Relaxed surfaces of Zr3MnNbMoGe3 (Immm)

Miller indices refer to the conventional cell with roughly a = 3.8 Å, b = 11.7 Å, c = 14.7 Å. A slab's termination, or an adsorbate's site, needn't be the most stable one. Unless it was free, the lattice is the bulk crystal's, which may come from another functional.

A (001) slab (12 Ge, 4 Mn, 4 Mo, 4 Nb and 12 Zr atoms), relaxed in r2SCAN:
36
Lattice="3.7481 0 0 0 11.7235 0 0 0 27.5013" pbc="T T F"
Zr 1.874 1.945 7.765
Zr 1.874 5.862 7.822
Zr 1.874 9.779 7.765
Ge 0 0 8.141
Ge 0 3.929 8.057
Ge 0 7.795 8.057
Mn 1.874 0 10.118
Nb 0 2.008 10.08
Mo 1.874 3.991 10.091
Mo 1.874 7.732 10.091
Nb 0 9.715 10.08
Mn 0 5.862 10.188
Ge 0 0 12.002
Ge 0 3.936 12.052
Ge 0 7.788 12.052
Zr 1.874 1.971 12.628
Zr 1.874 9.752 12.628
Zr 1.874 5.862 12.654
Zr 0 0 14.847
Zr 0 3.89 14.873
Zr 0 7.833 14.873
Ge 1.874 1.926 15.449
Ge 1.874 9.798 15.449
Ge 1.874 5.862 15.499
Mn 1.874 0 17.313
Mo 0 1.871 17.41
Nb 1.874 3.853 17.421
Mn 0 5.862 17.383
Nb 1.874 7.87 17.421
Mo 0 9.853 17.41
Ge 1.874 1.933 19.444
Ge 1.874 5.862 19.359
Ge 1.874 9.79 19.444
Zr 0 0 19.679
Zr 0 3.917 19.736
Zr 0 7.807 19.736
